Relaxed crystal structures

RbTlCl2F2 (Cmcm), relaxed in HSEsol:
{"group": "Cmcm", "cell": {"a": 4.494, "b": 15.223, "c": 8.844}, "sites": [["Rb", "4c", 0, 0.3459, 0.25], ["Tl", "4a", 0, 0, 0], ["Cl", "8f", 0, 0.1565, 0.0315], ["F", "4b", 0, 0.5, 0], ["F", "4c", 0, 0.9674, 0.25]]}

RbAuF4 (I4/mcm), relaxed in HSEsol:
{"group": "I4/mcm", "cell": {"a": 6.185, "c": 11.803}, "sites": [["Rb", "4a", 0, 0, 0.25], ["Au", "4d", 0, 0.5, 0], ["F", "16l", 0.155, 0.655, 0.1135]]}

Rb2HgF4 (I4/mmm), relaxed in HSEsol:
{"group": "I4/mmm", "cell": {"a": 4.552, "c": 13.588}, "sites": [["Rb", "4e", 0, 0, 0.359], ["Hg", "2a", 0, 0, 0], ["F", "4c", 0, 0.5, 0], ["F", "4e", 0, 0, 0.1629]]}

RbPbF3 (I4/mcm), relaxed in HSEsol:
{"group": "I4/mcm", "cell": {"a": 6.544, "c": 9.605}, "sites": [["Rb", "4b", 0, 0.5, 0.25], ["Pb", "4c", 0, 0, 0], ["F", "4a", 0, 0, 0.25], ["F", "8h", 0.174, 0.674, 0]]}

RbTl4F5 (I4/m), relaxed in HSEsol:
{"group": "I4/m", "cell": {"a": 8.786, "c": 5.541}, "sites": [["Rb", "2a", 0, 0, 0], ["Tl", "8h", 0.404, 0.2001, 0], ["F", "2b", 0, 0, 0.5], ["F", "8h", 0.0912, 0.3073, 0]]}

TlF (Fm-3m), relaxed in HSEsol:
{"group": "Fm-3m", "cell": {"a": 5.535}, "sites": [["Tl", "4a", 0, 0, 0], ["F", "4b", 0.5, 0.5, 0.5]]}

RbTl4F5 (I4/mmm), relaxed in HSEsol:
{"group": "I4/mmm", "cell": {"a": 3.822, "c": 29.806}, "sites": [["Rb", "2a", 0, 0, 0], ["F", "2b", 0, 0, 0.5], ["Tl", "4e", 0, 0, 0.4036], ["F", "4e", 0, 0, 0.0896], ["Tl", "4e", 0, 0, 0.1999], ["F", "4e", 0, 0, 0.2812]]}

RbPb2ClF4 (P4/mmm), relaxed in HSEsol:
{"group": "P4/mmm", "cell": {"a": 4.02, "c": 9.949}, "sites": [["Rb", "1a", 0, 0, 0], ["Pb", "2h", 0.5, 0.5, 0.3131], ["F", "4i", 0, 0.5, 0.1942], ["Cl", "1b", 0, 0, 0.5]]}

RbTlPb2F6 (P4mm), relaxed in HSEsol:
{"group": "P4mm", "cell": {"a": 4.149, "c": 11.348}, "sites": [["Rb", "1a", 0, 0, 0], ["F", "2c", 0.5, 0, 0.1877], ["Pb", "1b", 0.5, 0.5, 0.2783], ["Tl", "1a", 0, 0, 0.4811], ["F", "2c", 0.5, 0, 0.5845], ["Pb", "1b", 0.5, 0.5, 0.7421], ["F", "2c", 0.5, 0, 0.8503]]}

RbPbBiF6 (I4mm), relaxed in HSEsol:
{"group": "I4mm", "cell": {"a": 4.013, "c": 19.277}, "sites": [["Rb", "2a", 0, 0, 0], ["Pb", "2a", 0, 0, 0.6606], ["Bi", "2a", 0, 0, 0.3311], ["F", "4b", 0, 0.5, 0.0975], ["F", "4b", 0, 0.5, 0.263], ["F", "4b", 0, 0.5, 0.3961]]}

RbPb2ClF4 (P4mm), relaxed in HSEsol:
{"group": "P4mm", "cell": {"a": 4.067, "c": 9.857}, "sites": [["Rb", "1a", 0, 0, 0], ["F", "2c", 0.5, 0, 0.1819], ["Pb", "1b", 0.5, 0.5, 0.3053], ["F", "2c", 0.5, 0, 0.4971], ["Pb", "1a", 0, 0, 0.62], ["Cl", "1b", 0.5, 0.5, 0.7922]]}

RbPb2ClF4 (Amm2), relaxed in HSEsol:
{"group": "Amm2", "cell": {"a": 4.05, "b": 4.165, "c": 20.322}, "sites": [["Rb", "2a", 0, 0, 0], ["Pb", "2b", 0.5, 0, 0.6488], ["Pb", "2b", 0.5, 0, 0.3492], ["F", "2b", 0.5, 0, 0.0931], ["F", "2b", 0.5, 0, 0.9004], ["F", "2a", 0, 0, 0.5903], ["F", "2a", 0, 0, 0.4078], ["Cl", "2a", 0, 0, 0.2322]]}
